Relaxed structures: I-4 BAsO4(100) on Pm-3m CsHgF3(110)

1 cell of BAsO4(100) on 1 of CsHgF3(110), with [010] along [001]; the film is strained by +2.8% and −5.0% in the plane and +2.2% along its normal. The learned potential PET-MAD placed the film on the substrate, for up to three pairs of terminations. DFT then relaxed up to 6 Å on each side of the interface, with the rest of the substrate held and the rest of the film rigid, and the same atoms of each slab alone.

The interface (9 As, 9 B, 7 Cs, 21 F, 7 Hg and 36 O atoms), relaxed in r2SCAN+rVV10:
89
Lattice="4.5725 0 0 0 6.4665 0 0 0 57.6" pbc="T T F"
F 2.284 4.933 7.241
Hg 2.288 3.244 8.464
Cs 4.571 6.312 8.527
F 0.002 2.889 8.554
F 2.287 1.606 9.876
F 2.282 4.86 10.259
F 0.004 0.113 11.715
Hg 2.289 0.057 11.72
Cs 0.002 3.266 11.712
F 2.286 1.617 13.33
F 2.286 4.85 13.33
Cs 0 0 14.947
F 0 3.233 14.947
Hg 2.286 3.233 14.947
F 2.286 1.617 16.563
F 2.286 4.85 16.563
F 0 0 18.18
Hg 2.286 0 18.18
Cs 0 3.233 18.18
F 2.286 1.617 19.796
F 2.286 4.85 19.796
Cs 0 0 21.413
F 0 3.233 21.413
Hg 2.286 3.233 21.413
F 2.286 1.617 23.03
F 2.286 4.85 23.03
Cs 4.569 3.203 24.56
F 4.569 6.415 24.601
Hg 2.281 6.438 24.66
F 2.283 1.534 26.288
F 2.31 4.875 26.39
F 0.113 3.315 27.403
Cs 4.53 0.038 27.793
Hg 2.279 3.244 27.916
O 3.201 2.254 29.619
F 2.145 5.715 29.79
O 0.578 4.094 30.108
As 3.848 3.235 30.804
B 1.577 4.924 30.816
O 2.644 4.204 31.51
O 0.846 5.693 31.817
O 0.012 2.436 32.097
O 2.851 0.885 32.38
As 1.576 0.05 33.099
B 3.863 1.659 33.106
O 0.31 0.89 33.832
O 3.128 2.424 34.117
O 2.298 5.647 34.35
O 0.542 4.124 34.642
As 3.849 3.284 35.375
B 1.561 4.89 35.367
O 2.572 4.115 36.102
O 0.828 5.678 36.364
O 0.018 2.441 36.634
O 2.846 0.883 36.901
As 1.566 0.051 37.636
B 3.853 1.662 37.637
O 0.286 0.882 38.374
O 3.114 2.445 38.636
O 2.305 5.674 38.906
O 0.559 4.116 39.173
As 3.853 3.285 39.908
B 1.567 4.895 39.909
O 2.572 4.115 40.646
O 0.828 5.678 40.908
O 0.018 2.441 41.178
O 2.846 0.883 41.445
As 1.566 0.051 42.18
B 3.853 1.662 42.181
O 0.286 0.882 42.917
O 3.114 2.445 43.18
O 2.305 5.674 43.45
O 0.559 4.116 43.716
As 3.853 3.285 44.452
B 1.567 4.895 44.453
O 2.583 4.131 45.183
O 0.825 5.665 45.46
O 0.003 2.43 45.716
O 2.827 0.902 46.056
As 1.536 0.056 46.722
B 3.849 1.701 46.769
O 0.297 0.904 47.476
O 3.178 2.517 47.75
O 2.247 5.568 47.952
O 0.317 4.386 48.615
B 1.646 4.619 48.767
As 3.848 3.095 49.23
O 2.437 4.002 49.697
O 4.48 2.12 50.325

The strained slab of I-4 BAsO4(100) alone (9 As, 9 B and 36 O atoms), relaxed in r2SCAN+rVV10:
54
Lattice="4.5725 0 0 0 6.4665 0 0 0 34.56" pbc="T T F"
O 3.218 2.138 6.887
O 0.706 3.984 7.508
As 3.853 3.11 7.978
B 1.491 4.618 8.427
O 2.822 4.407 8.605
O 0.873 5.571 9.235
O 4.518 2.517 9.459
O 2.827 0.894 9.716
B 3.85 1.691 10.422
As 1.587 0.048 10.465
O 0.298 0.889 11.14
O 3.116 2.412 11.487
O 2.3 5.653 11.724
O 0.543 4.12 12.011
As 3.847 3.275 12.736
B 1.561 4.886 12.737
O 2.574 4.114 13.469
O 0.83 5.677 13.732
O 0.02 2.439 14.001
O 2.847 0.882 14.268
As 1.568 0.05 15.004
B 3.854 1.661 15.004
O 0.287 0.881 15.741
O 3.116 2.443 16.003
O 2.306 5.672 16.273
O 0.561 4.115 16.54
As 3.854 3.283 17.275
B 1.568 4.894 17.276
O 2.574 4.114 18.013
O 0.83 5.677 18.275
O 0.02 2.439 18.545
O 2.847 0.882 18.812
As 1.568 0.05 19.547
B 3.854 1.661 19.548
O 0.287 0.881 20.285
O 3.116 2.443 20.547
O 2.306 5.672 20.817
O 0.561 4.115 21.084
As 3.854 3.283 21.819
B 1.568 4.894 21.82
O 2.585 4.13 22.55
O 0.827 5.664 22.827
O 0.005 2.428 23.084
O 2.828 0.901 23.423
As 1.538 0.054 24.09
B 3.85 1.699 24.136
O 0.298 0.902 24.843
O 3.18 2.515 25.117
O 2.248 5.567 25.319
O 0.319 4.385 25.983
B 1.647 4.617 26.134
As 3.85 3.093 26.597
O 2.439 4 27.064
O 4.482 2.119 27.692
